Relaxed structures from a DFT study of Ga at the Σ5 (210)[001] symmetric tilt grain boundary in fcc Ag

They can include metastable forms and reference structures, such as a clean host or a free molecule. Learned potentials proposed many of the starting structures, and made any amorphous part.

A periodic cell (Ag107Ga), relaxed in r2SCAN:
108
Lattice="12.3151 0 0 0 12.3151 0 0 0 12.3151" pbc="T T T"
Ag 0.013 0 0.001
Ag 4.09 0.001 0
Ga 8.212 -0.001 0.001
Ag 6.171 2.039 0.001
Ag 10.25 2.039 0
Ag 2.052 2.054 0
Ag 4.109 4.099 0
Ag 8.21 4.119 0
Ag 12.311 4.1 -0.001
Ag 2.051 6.158 0
Ag 6.152 6.158 -0.001
Ag 10.266 6.157 0.001
Ag 4.108 8.215 0
Ag 8.21 8.197 -0.001
Ag 12.311 8.215 0
Ag 2.052 10.259 0
Ag 6.169 10.277 0.001
Ag 10.252 10.276 0
Ag 6.168 0.001 2.04
Ag 10.248 0 2.041
Ag 8.209 2.039 2.041
Ag 6.158 4.1 2.05
Ag 8.21 10.277 2.04
Ag 2.052 0.001 2.056
Ag 4.109 2.049 2.051
Ag 12.312 2.049 2.05
Ag 2.053 4.102 2.052
Ag 10.262 4.099 2.051
Ag 4.105 6.156 2.053
Ag 8.209 6.158 2.056
Ag 12.313 6.157 2.052
Ag 2.051 8.212 2.053
Ag 6.159 8.216 2.05
Ag 10.261 8.216 2.051
Ag 4.109 10.266 2.051
Ag 12.312 10.264 2.051
Ag 4.108 0 4.102
Ag 8.21 0 4.119
Ag 12.311 0 4.103
Ag 6.159 2.048 4.103
Ag 10.26 2.048 4.101
Ag 2.052 2.051 4.105
Ag 0 4.101 4.105
Ag 4.106 4.102 4.106
Ag 8.209 4.1 4.102
Ag 2.052 6.157 4.105
Ag 6.158 6.158 4.104
Ag 10.261 6.157 4.104
Ag 4.105 8.212 4.104
Ag 8.21 8.216 4.102
Ag 12.313 8.212 4.104
Ag 2.053 10.265 4.104
Ag 6.16 10.265 4.102
Ag 10.259 10.266 4.101
Ag 2.053 0 6.158
Ag 10.266 0.001 6.157
Ag 4.106 2.05 6.158
Ag 8.209 2.053 6.158
Ag 12.314 2.05 6.157
Ag 2.053 4.104 6.158
Ag 6.158 4.102 6.159
Ag 10.261 4.102 6.158
Ag 4.106 6.158 6.159
Ag 8.21 6.158 6.157
Ag 12.314 6.156 6.157
Ag 2.051 8.21 6.157
Ag 6.158 8.213 6.158
Ag 10.262 8.212 6.157
Ag 0 10.265 6.157
Ag 4.106 10.264 6.158
Ag 8.21 10.261 6.158
Ag 6.154 12.314 6.159
Ag 4.109 -0.001 8.213
Ag 8.21 0 8.196
Ag 12.311 -0.001 8.214
Ag 6.16 2.049 8.214
Ag 10.26 2.049 8.215
Ag 2.052 2.05 8.212
Ag 4.105 4.103 8.211
Ag 8.209 4.099 8.214
Ag 12.313 4.102 8.21
Ag 2.051 6.158 8.21
Ag 6.159 6.158 8.212
Ag 10.262 6.157 8.211
Ag -0.001 8.212 8.21
Ag 4.105 8.213 8.21
Ag 8.211 8.217 8.214
Ag 2.052 10.264 8.211
Ag 6.159 10.266 8.215
Ag 10.261 10.267 8.213
Ag 2.05 -0.001 10.26
Ag 6.17 0 10.276
Ag 10.25 0 10.275
Ag 4.109 2.049 10.264
Ag 8.209 2.037 10.275
Ag 12.31 2.048 10.264
Ag 2.051 4.103 10.263
Ag 6.158 4.1 10.264
Ag 10.259 4.1 10.265
Ag 0 6.158 10.263
Ag 4.105 6.157 10.262
Ag 8.209 6.157 10.258
Ag 2.051 8.212 10.263
Ag 6.158 8.216 10.265
Ag 10.261 8.215 10.264
Ag 4.108 10.266 10.265
Ag 8.208 10.277 10.275
Ag 12.31 10.266 10.265

A periodic cell (Ag108Ga), relaxed in r2SCAN:
109
Lattice="12.3151 0 0 0 12.3151 0 0 0 12.3151" pbc="T T T"
Ag 2.774 2.032 0
Ag 6.118 2.049 0.006
Ag 10.155 2.048 0.009
Ga 0.405 2.085 0.017
Ag 8.19 4.113 0.007
Ag 4.236 4.26 0.006
Ag 12.207 4.47 0.005
Ag 2.09 6.2 0.009
Ag 6.201 6.205 0.006
Ag 10.168 6.252 0.007
Ag 4.13 8.209 0.008
Ag 8.18 8.212 0.007
Ag 12.308 8.206 0.006
Ag 2.087 10.217 0.007
Ag 6.204 10.206 0.008
Ag 10.184 10.18 0.006
Ag 12.225 11.993 0.009
Ag 4.246 12.141 0.007
Ag 8.186 12.301 0.007
Ag 2.04 0.047 2.013
Ag 2.032 4.044 2.003
Ag 8.191 2.051 2.073
Ag 6.186 4.126 2.083
Ag 10.246 4.121 2.08
Ag -0.001 6.218 2.125
Ag 4.106 6.163 2.084
Ag 8.204 6.164 2.086
Ag 2.068 8.208 2.071
Ag 6.154 8.206 2.084
Ag 10.245 8.212 2.092
Ag 0.001 10.206 2.116
Ag 4.107 10.247 2.087
Ag 8.205 10.252 2.085
Ag 6.186 12.289 2.087
Ag 10.243 12.294 2.081
Ag 4.238 2.05 2.224
Ag 12.213 2.042 2.406
Ag 4.104 4.124 4.123
Ag 8.205 4.123 4.125
Ag 2.064 6.142 4.104
Ag 6.152 6.163 4.126
Ag 10.25 6.168 4.13
Ag 0.011 8.211 4.145
Ag 4.102 8.205 4.122
Ag 8.198 8.207 4.129
Ag 6.152 10.25 4.126
Ag 10.251 10.248 4.13
Ag 2.065 10.268 4.106
Ag 4.105 12.29 4.125
Ag 8.204 12.293 4.126
Ag 2.085 2.051 4.155
Ag 6.201 2.051 4.166
Ag 10.177 2.05 4.205
Ag 0 4.157 4.173
Ag 0.001 12.253 4.175
Ag 12.31 2.049 6.164
Ag 4.128 2.051 6.163
Ag 8.181 2.051 6.167
Ag 2.066 4.11 6.164
Ag 6.151 4.123 6.164
Ag 10.246 4.132 6.169
Ag 0.009 6.182 6.166
Ag 4.101 6.161 6.164
Ag 8.198 6.167 6.167
Ag 2.067 8.205 6.163
Ag 6.147 8.206 6.164
Ag 10.253 8.208 6.166
Ag 0.011 10.232 6.166
Ag 8.197 10.248 6.165
Ag 4.101 10.251 6.162
Ag 2.068 12.305 6.162
Ag 6.152 12.292 6.164
Ag 10.245 12.282 6.166
Ag 10.181 2.048 8.131
Ag 2.084 2.05 8.173
Ag 6.201 2.05 8.162
Ag 4.103 4.125 8.204
Ag 8.205 4.123 8.206
Ag 0.001 4.154 8.161
Ag 2.064 6.144 8.222
Ag 6.151 6.163 8.203
Ag 10.25 6.168 8.202
Ag 0.009 8.21 8.185
Ag 4.101 8.205 8.204
Ag 8.197 8.208 8.202
Ag 6.15 10.25 8.203
Ag 10.25 10.249 8.201
Ag 2.065 10.269 8.222
Ag 0.001 12.257 8.156
Ag 4.105 12.29 8.2
Ag 8.203 12.293 8.205
Ag 12.217 2.043 9.936
Ag 4.24 2.05 10.101
Ag 6.184 4.126 10.244
Ag -0.001 6.219 10.202
Ag 4.104 6.164 10.244
Ag 8.203 6.165 10.243
Ag 6.152 8.207 10.245
Ag 10.245 8.212 10.237
Ag 0.001 10.207 10.215
Ag 4.106 10.247 10.242
Ag 8.203 10.252 10.245
Ag 6.183 12.288 10.243
Ag 2.041 0.044 10.313
Ag 8.188 2.049 10.256
Ag 2.031 4.048 10.322
Ag 10.245 4.121 10.25
Ag 2.068 8.207 10.258
Ag 10.243 12.294 10.25

A periodic cell (Ag108), relaxed in r2SCAN:
108
Lattice="12.3151 0 0 0 12.3151 0 0 0 12.3151" pbc="T T T"
Ag 2.055 2.05 0.007
Ag 6.161 2.05 0.007
Ag 10.266 2.05 0.007
Ag 0.003 4.103 0.007
Ag 4.108 4.102 0.007
Ag 8.214 4.103 0.007
Ag 2.056 6.155 0.007
Ag 6.161 6.155 0.007
Ag 10.266 6.155 0.007
Ag 0.004 8.207 0.007
Ag 4.109 8.207 0.007
Ag 8.214 8.207 0.007
Ag 2.056 10.26 0.007
Ag 6.161 10.26 0.007
Ag 10.266 10.26 0.007
Ag 0.003 12.312 0.007
Ag 4.108 12.313 0.007
Ag 8.214 12.313 0.007
Ag 0.003 2.05 2.06
Ag 4.108 2.05 2.059
Ag 8.214 2.05 2.06
Ag 2.056 4.103 2.06
Ag 6.161 4.102 2.06
Ag 10.266 4.103 2.06
Ag 0.004 6.155 2.06
Ag 4.109 6.155 2.06
Ag 8.214 6.155 2.06
Ag 2.057 8.207 2.06
Ag 6.162 8.207 2.06
Ag 10.267 8.207 2.06
Ag 0.004 10.26 2.06
Ag 4.109 10.26 2.06
Ag 8.214 10.26 2.06
Ag 2.056 12.313 2.06
Ag 6.161 12.313 2.06
Ag 10.266 12.312 2.06
Ag 2.056 2.05 4.112
Ag 6.161 2.05 4.112
Ag 10.266 2.05 4.112
Ag 0.004 4.103 4.112
Ag 4.109 4.102 4.112
Ag 8.214 4.102 4.112
Ag 2.057 6.155 4.112
Ag 6.162 6.155 4.112
Ag 10.267 6.155 4.112
Ag 0.004 8.207 4.112
Ag 4.109 8.207 4.112
Ag 8.214 8.207 4.112
Ag 2.057 10.26 4.112
Ag 6.162 10.26 4.112
Ag 10.267 10.26 4.112
Ag 0.004 12.313 4.112
Ag 4.109 12.313 4.112
Ag 8.214 12.313 4.112
Ag 0.004 2.05 6.165
Ag 4.109 2.05 6.165
Ag 8.214 2.05 6.165
Ag 2.057 4.103 6.165
Ag 6.162 4.102 6.165
Ag 10.267 4.103 6.165
Ag 0.004 6.155 6.165
Ag 4.109 6.155 6.165
Ag 8.214 6.155 6.165
Ag 2.057 8.208 6.165
Ag 6.162 8.207 6.165
Ag 10.267 8.207 6.165
Ag 0.004 10.26 6.165
Ag 4.109 10.26 6.165
Ag 8.214 10.26 6.165
Ag 2.057 12.313 6.165
Ag 6.162 12.313 6.165
Ag 10.267 12.313 6.165
Ag 2.056 2.05 8.217
Ag 6.161 2.05 8.217
Ag 10.266 2.05 8.217
Ag 0.004 4.103 8.217
Ag 4.109 4.102 8.217
Ag 8.214 4.102 8.217
Ag 2.057 6.155 8.217
Ag 6.162 6.155 8.217
Ag 10.267 6.155 8.217
Ag 0.004 8.207 8.217
Ag 4.109 8.208 8.217
Ag 8.214 8.207 8.217
Ag 2.057 10.26 8.217
Ag 6.162 10.26 8.217
Ag 10.267 10.26 8.217
Ag 0.004 12.313 8.217
Ag 4.109 12.313 8.217
Ag 8.214 12.313 8.217
Ag 0.003 2.05 10.27
Ag 4.108 2.05 10.27
Ag 8.214 2.05 10.27
Ag 2.056 4.103 10.27
Ag 6.161 4.102 10.27
Ag 10.266 4.103 10.27
Ag 0.004 6.155 10.27
Ag 4.109 6.155 10.27
Ag 8.214 6.155 10.27
Ag 2.057 8.207 10.27
Ag 6.162 8.207 10.27
Ag 10.267 8.207 10.27
Ag 0.004 10.26 10.27
Ag 4.109 10.26 10.27
Ag 8.214 10.26 10.27
Ag 2.056 12.313 10.27
Ag 6.161 12.313 10.27
Ag 10.266 12.313 10.27

A periodic cell (Ag115Ga), relaxed in r2SCAN with the first 14 atoms held:
116
Lattice="8.2101 0 0 0 9.1792 0 0 0 27.2499" pbc="T T T"
Ag 0.471 8.306 0.432
Ag 5.667 8.309 0.444
Ag 3.072 3.769 0.56
Ag 7.18 5.92 0.774
Ag 1.117 1.717 1.297
Ag 5.042 1.726 1.302
Ag 3.082 6.402 1.29
Ag 5.042 6.316 25.948
Ag 3.082 1.812 25.96
Ag 1.117 6.306 25.952
Ag 7.18 1.331 26.476
Ag 3.072 8.359 26.69
Ag 0.471 3.717 26.818
Ag 5.667 3.719 26.806
Ag 1 4.591 2.235
Ag 5.155 4.588 2.227
Ag 3.082 9.092 2.21
Ag 7.182 0.134 2.448
Ag 7.186 2.818 3.077
Ag 0.974 7.339 3.076
Ag 5.186 7.334 3.082
Ag 3.075 2.737 3.179
Ag 3.079 5.532 4.03
Ag 7.184 5.545 4.001
Ag 1.071 0.924 4.102
Ag 5.088 0.929 4.108
Ag 1.018 3.691 4.98
Ag 5.144 3.698 4.961
Ag 3.083 8.255 4.986
Ag 7.182 8.262 5.047
Ag 3.069 1.858 5.934
Ag 7.194 1.851 5.882
Ag 1.029 6.452 5.864
Ag 5.131 6.452 5.882
Ag 3.084 4.624 6.785
Ag 7.181 4.627 6.787
Ag 1.031 0.009 6.854
Ag 5.126 0.013 6.857
Ag 5.139 2.779 7.696
Ag 1.02 2.784 7.759
Ag 3.076 7.368 7.767
Ag 7.185 7.365 7.784
Ag 1.028 5.559 8.598
Ag 5.129 5.561 8.649
Ag 3.066 0.94 8.675
Ag 7.194 0.942 8.66
Ag 3.124 3.711 9.523
Ag 7.137 3.718 9.53
Ag 5.131 8.265 9.615
Ag 1.024 8.272 9.663
Ag 5.136 1.914 10.438
Ag 1.019 1.801 10.567
Ag 3.029 6.491 10.569
Ag 7.233 6.484 10.584
Ag 1.029 4.479 11.173
Ag 3.083 0.058 11.413
Ag 7.176 0.051 11.413
Ag 5.126 4.774 11.419
Ag 3.19 2.906 12.326
Ag 7.068 2.924 12.337
Ag 5.114 7.497 12.461
Ag 1.035 7.928 12.892
Ga 5.136 0.93 12.97
Ag 2.531 5.483 13.18
Ag 7.778 5.482 13.203
Ag 2.695 0.873 14.096
Ag 7.591 0.88 14.086
Ag 5.151 5.396 14.175
Ag 1.036 3.199 14.379
Ag 5.136 2.734 14.851
Ag 3.152 7.422 14.953
Ag 7.124 7.432 14.954
Ag 5.136 0.071 15.775
Ag 3.055 4.573 15.831
Ag 7.224 4.57 15.844
Ag 1.034 9.086 16.012
Ag 3.043 1.853 16.723
Ag 7.232 1.851 16.719
Ag 1.03 6.378 16.695
Ag 5.141 6.444 16.796
Ag 1.035 3.648 17.623
Ag 5.136 3.659 17.625
Ag 3.122 8.27 17.711
Ag 7.154 8.275 17.708
Ag 1.033 0.929 18.648
Ag 5.135 0.935 18.584
Ag 3.073 5.502 18.571
Ag 7.201 5.504 18.589
Ag 3.087 2.75 19.496
Ag 7.186 2.749 19.481
Ag 1.024 7.346 19.492
Ag 5.144 7.343 19.54
Ag 1.037 4.578 20.404
Ag 5.13 4.582 20.393
Ag 3.09 0.01 20.459
Ag 7.182 0.013 20.454
Ag 3.075 6.428 21.313
Ag 1.03 1.843 21.385
Ag 5.134 1.84 21.37
Ag 7.195 6.423 21.364
Ag 7.184 3.656 22.208
Ag 3.085 3.648 22.271
Ag 1.02 8.265 22.266
Ag 5.146 8.267 22.282
Ag 1.074 5.5 23.148
Ag 5.089 5.507 23.141
Ag 3.081 0.929 23.221
Ag 7.185 0.941 23.243
Ag 3.078 7.316 24.07
Ag 0.972 2.738 24.177
Ag 5.189 2.735 24.17
Ag 7.188 7.397 24.169
Ag 7.181 4.72 24.801
Ag 3.085 4.497 25.042
Ag 0.998 9.172 25.014
Ag 5.159 9.17 25.021

A periodic cell (Ag115Ga), relaxed in r2SCAN with the first 14 atoms held:
116
Lattice="8.2101 0 0 0 9.1792 0 0 0 27.2499" pbc="T T T"
Ag 0.471 8.306 0.432
Ag 5.667 8.309 0.444
Ag 3.072 3.769 0.56
Ag 7.18 5.92 0.774
Ag 1.117 1.717 1.297
Ag 5.042 1.726 1.302
Ag 3.082 6.402 1.29
Ag 5.042 6.316 25.948
Ag 3.082 1.812 25.96
Ag 1.117 6.306 25.952
Ag 7.18 1.331 26.476
Ag 3.072 8.359 26.69
Ag 0.471 3.717 26.818
Ag 5.667 3.719 26.806
Ag 0.991 4.589 2.235
Ag 5.145 4.591 2.229
Ag 3.068 9.092 2.21
Ag 7.173 0.136 2.447
Ag 7.17 2.82 3.072
Ag 0.957 7.337 3.076
Ag 5.168 7.338 3.084
Ag 3.061 2.741 3.178
Ag 3.057 5.534 4.033
Ag 7.163 5.545 4.001
Ag 1.05 0.93 4.101
Ag 5.066 0.929 4.104
Ag 0.989 3.696 4.981
Ag 5.114 3.699 4.967
Ag 3.051 8.258 4.982
Ag 7.153 8.261 5.044
Ag 3.04 1.866 5.931
Ag 7.155 1.858 5.875
Ag 0.992 6.452 5.873
Ag 5.098 6.452 5.881
Ag 0.988 0.016 6.844
Ag 5.089 0.018 6.848
Ag 3.041 4.628 6.795
Ag 7.141 4.627 6.794
Ag 5.097 2.791 7.713
Ag 0.968 2.789 7.751
Ag 3.032 7.374 7.751
Ag 7.137 7.361 7.79
Ag 7.143 0.957 8.647
Ag 0.963 5.553 8.619
Ag 3.02 0.951 8.655
Ag 5.086 5.562 8.651
Ag 3.031 3.706 9.532
Ag 7.102 3.727 9.565
Ag 0.947 8.284 9.624
Ag 5.093 8.282 9.604
Ag 5.107 1.916 10.452
Ag 2.95 6.492 10.503
Ag 0.936 1.855 10.566
Ag 7.16 6.474 10.672
Ag 2.989 0.074 11.344
Ag 0.954 4.551 11.267
Ag 7.148 0.055 11.394
Ag 5.019 4.711 11.371
Ag 3.101 2.847 12.308
Ag 4.938 7.42 12.347
Ag 7.012 3.035 12.461
Ag 0.998 7.746 12.717
Ag 5.101 0.876 13.052
Ag 2.692 5.457 13.161
Ga 8.012 5.41 13.416
Ag 2.498 0.793 14.004
Ag 7.737 0.872 14.028
Ag 5.344 5.396 14.098
Ag 1.123 3.212 14.502
Ag 5.216 2.783 14.939
Ag 3.24 7.446 14.923
Ag 7.22 7.426 14.877
Ag 5.227 0.068 15.796
Ag 3.182 4.62 15.827
Ag 7.287 4.59 15.895
Ag 1.063 9.05 16.066
Ag 3.084 1.838 16.639
Ag 7.307 1.845 16.703
Ag 1.116 6.366 16.715
Ag 5.209 6.447 16.771
Ag 1.119 3.643 17.616
Ag 5.186 3.655 17.66
Ag 3.184 8.262 17.706
Ag 7.191 8.252 17.713
Ag 5.177 0.934 18.577
Ag 3.134 5.5 18.582
Ag 7.25 5.499 18.606
Ag 1.088 0.93 18.654
Ag 3.131 2.738 19.486
Ag 7.237 2.744 19.475
Ag 1.07 7.345 19.495
Ag 5.184 7.335 19.543
Ag 1.082 4.573 20.401
Ag 5.168 4.576 20.409
Ag 3.13 0.004 20.458
Ag 7.219 0.009 20.452
Ag 3.108 6.428 21.32
Ag 1.065 1.839 21.383
Ag 5.168 1.835 21.365
Ag 7.228 6.42 21.373
Ag 7.217 3.651 22.206
Ag 3.114 3.643 22.268
Ag 1.046 8.265 22.267
Ag 5.173 8.264 22.285
Ag 1.096 5.496 23.149
Ag 5.108 5.506 23.146
Ag 3.103 0.926 23.218
Ag 7.204 0.938 23.243
Ag 3.089 7.316 24.073
Ag 0.988 2.737 24.175
Ag 5.205 2.731 24.169
Ag 7.204 7.397 24.175
Ag 7.191 4.716 24.799
Ag 3.095 4.496 25.041
Ag 1.008 9.176 25.013
Ag 5.167 9.168 25.022

A periodic cell (Ag115Ga), relaxed in r2SCAN with the first 14 atoms held:
116
Lattice="8.2101 0 0 0 9.1792 0 0 0 27.2499" pbc="T T T"
Ag 0.471 8.306 0.432
Ag 5.667 8.309 0.444
Ag 3.072 3.769 0.56
Ag 7.18 5.92 0.774
Ag 1.117 1.717 1.297
Ag 5.042 1.726 1.302
Ag 3.082 6.402 1.29
Ag 5.042 6.316 25.948
Ag 3.082 1.812 25.96
Ag 1.117 6.306 25.952
Ag 7.18 1.331 26.476
Ag 3.072 8.359 26.69
Ag 0.471 3.717 26.818
Ag 5.667 3.719 26.806
Ag 1.009 4.593 2.235
Ag 5.166 4.582 2.229
Ag 3.094 9.091 2.211
Ag 7.192 0.135 2.446
Ag 7.203 2.817 3.075
Ag 0.992 7.338 3.078
Ag 5.203 7.33 3.081
Ag 3.094 2.737 3.177
Ag 3.105 5.529 4.031
Ag 7.206 5.543 4.004
Ag 1.095 0.923 4.099
Ag 5.113 0.931 4.107
Ag 1.048 3.693 4.979
Ag 5.175 3.696 4.97
Ag 3.115 8.252 4.982
Ag 7.218 8.261 5.042
Ag 3.112 1.861 5.928
Ag 7.228 1.854 5.879
Ag 1.067 6.447 5.872
Ag 5.169 6.448 5.882
Ag 1.083 0.008 6.843
Ag 5.167 0.013 6.849
Ag 3.128 4.619 6.793
Ag 7.226 4.625 6.796
Ag 5.184 2.785 7.714
Ag 1.076 2.784 7.751
Ag 3.131 7.358 7.771
Ag 7.238 7.366 7.767
Ag 7.248 0.948 8.636
Ag 1.1 5.548 8.62
Ag 3.122 0.95 8.664
Ag 5.176 5.557 8.652
Ag 7.236 3.702 9.536
Ag 3.167 3.718 9.562
Ag 1.118 8.276 9.623
Ag 5.17 8.273 9.603
Ag 5.168 1.907 10.452
Ag 7.319 6.483 10.508
Ag 1.119 1.846 10.57
Ag 3.108 6.468 10.674
Ag 7.276 0.063 11.328
Ag 1.104 4.543 11.268
Ag 3.129 0.055 11.407
Ag 5.25 4.704 11.375
Ag 7.172 2.842 12.31
Ag 5.323 7.414 12.347
Ag 3.249 3.02 12.449
Ag 1.074 7.733 12.697
Ag 5.192 0.87 13.06
Ag 7.581 5.453 13.17
Ga 2.263 5.405 13.409
Ag 7.812 0.775 13.976
Ag 2.557 0.874 14.048
Ag 4.932 5.392 14.101
Ag 0.937 3.206 14.496
Ag 5.032 2.779 14.943
Ag 3.052 7.418 14.872
Ag 7.015 7.451 14.918
Ag 5.03 0.065 15.803
Ag 7.086 4.612 15.834
Ag 2.974 4.586 15.888
Ag 1 9.044 16.069
Ag 7.184 1.829 16.621
Ag 2.959 1.843 16.72
Ag 0.932 6.362 16.712
Ag 5.059 6.442 16.772
Ag 0.937 3.638 17.614
Ag 5.078 3.65 17.661
Ag 3.073 8.242 17.721
Ag 7.08 8.262 17.7
Ag 5.084 0.93 18.579
Ag 3.013 5.492 18.59
Ag 7.127 5.497 18.599
Ag 0.97 0.926 18.656
Ag 3.029 2.742 19.492
Ag 7.132 2.732 19.47
Ag 0.968 7.34 19.494
Ag 5.095 7.332 19.543
Ag 0.983 4.57 20.401
Ag 5.082 4.573 20.409
Ag 3.048 0.003 20.456
Ag 7.135 0.001 20.455
Ag 3.035 6.425 21.317
Ag 0.99 1.836 21.384
Ag 5.093 1.833 21.364
Ag 7.154 6.417 21.375
Ag 7.151 3.647 22.209
Ag 3.047 3.643 22.267
Ag 0.987 8.261 22.267
Ag 5.112 8.263 22.285
Ag 1.048 5.498 23.148
Ag 5.06 5.501 23.146
Ag 3.055 0.924 23.22
Ag 7.161 0.936 23.241
Ag 3.058 7.314 24.072
Ag 0.953 2.732 24.178
Ag 5.166 2.734 24.165
Ag 7.171 7.395 24.171
Ag 7.17 4.716 24.801
Ag 3.07 4.495 25.041
Ag 0.987 9.169 25.014
Ag 5.147 9.171 25.02

A periodic cell (Ag115Ga), relaxed in r2SCAN with the first 14 atoms held:
116
Lattice="8.2101 0 0 0 9.1792 0 0 0 27.2499" pbc="T T T"
Ag 0.471 8.306 0.432
Ag 5.667 8.309 0.444
Ag 3.072 3.769 0.56
Ag 7.18 5.92 0.774
Ag 1.117 1.717 1.297
Ag 5.042 1.726 1.302
Ag 3.082 6.402 1.29
Ag 5.042 6.316 25.948
Ag 3.082 1.812 25.96
Ag 1.117 6.306 25.952
Ag 7.18 1.331 26.476
Ag 3.072 8.359 26.69
Ag 0.471 3.717 26.818
Ag 5.667 3.719 26.806
Ag 1 4.59 2.239
Ag 5.153 4.583 2.236
Ag 3.079 9.092 2.202
Ag 7.183 0.139 2.443
Ag 7.186 2.821 3.079
Ag 0.97 7.334 3.076
Ag 5.187 7.331 3.08
Ag 3.078 2.741 3.18
Ag 3.079 5.527 4.041
Ag 7.183 5.539 4.013
Ag 1.072 0.931 4.096
Ag 5.087 0.932 4.096
Ag 1.019 3.691 4.99
Ag 5.14 3.693 4.988
Ag 3.077 8.255 4.964
Ag 7.185 8.263 5.034
Ag 3.08 1.863 5.935
Ag 7.183 1.856 5.879
Ag 1.025 6.445 5.877
Ag 5.131 6.445 5.878
Ag 1.035 0.025 6.829
Ag 5.121 0.024 6.828
Ag 3.078 4.614 6.819
Ag 7.182 4.611 6.811
Ag 3.076 7.377 7.718
Ag 1.019 2.78 7.762
Ag 5.134 2.78 7.76
Ag 7.183 7.359 7.753
Ag 7.179 0.963 8.636
Ag 1.017 5.54 8.638
Ag 5.135 5.542 8.642
Ag 3.079 0.965 8.687
Ag 3.074 3.688 9.589
Ag 7.181 3.719 9.599
Ag 1.037 8.31 9.573
Ag 5.114 8.308 9.571
Ag 3.078 6.495 10.435
Ag 0.938 1.891 10.57
Ag 5.21 1.89 10.576
Ag 7.178 6.458 10.569
Ga 7.179 9.087 11.158
Ag 3.077 0.113 11.43
Ag 0.992 4.643 11.37
Ag 5.161 4.635 11.376
Ag 3.059 2.817 12.322
Ag 1.089 7.465 12.334
Ag 5.064 7.465 12.333
Ag 7.189 3.277 12.838
Ag 3.079 5.458 13.034
Ag 0.423 0.831 13.157
Ag 5.751 0.827 13.163
Ag 3.089 0.83 14.143
Ag 0.501 5.444 14.059
Ag 5.658 5.443 14.059
Ag 7.189 7.784 14.534
Ag 1.114 2.843 14.883
Ag 5.058 2.838 14.889
Ag 3.086 7.383 14.914
Ag 1.025 0.024 15.844
Ag 5.146 0.025 15.849
Ag 3.085 4.674 15.786
Ag 7.188 4.462 16.055
Ag 7.19 1.779 16.676
Ag 0.977 6.454 16.686
Ag 5.192 6.455 16.691
Ag 3.084 1.864 16.777
Ag 7.191 8.256 17.627
Ag 1.081 3.674 17.688
Ag 5.085 3.674 17.691
Ag 3.083 8.261 17.661
Ag 1.022 0.919 18.595
Ag 5.141 0.92 18.597
Ag 3.083 5.537 18.557
Ag 7.188 5.531 18.644
Ag 3.08 2.748 19.535
Ag 7.189 2.755 19.465
Ag 1.024 7.351 19.492
Ag 5.141 7.351 19.496
Ag 3.081 0.007 20.434
Ag 7.187 0.007 20.429
Ag 1.044 4.595 20.42
Ag 5.12 4.593 20.421
Ag 3.082 6.439 21.314
Ag 1.022 1.838 21.364
Ag 5.139 1.839 21.366
Ag 7.184 6.434 21.384
Ag 7.187 3.658 22.206
Ag 3.079 3.649 22.284
Ag 1.02 8.27 22.262
Ag 5.141 8.271 22.264
Ag 3.078 0.929 23.208
Ag 7.184 0.937 23.234
Ag 1.073 5.509 23.153
Ag 5.085 5.511 23.152
Ag 3.077 7.324 24.07
Ag 0.969 2.737 24.173
Ag 5.189 2.735 24.167
Ag 7.186 7.403 24.176
Ag 7.182 4.72 24.802
Ag 3.082 4.498 25.047
Ag 0.999 9.175 25.012
Ag 5.155 9.173 25.014
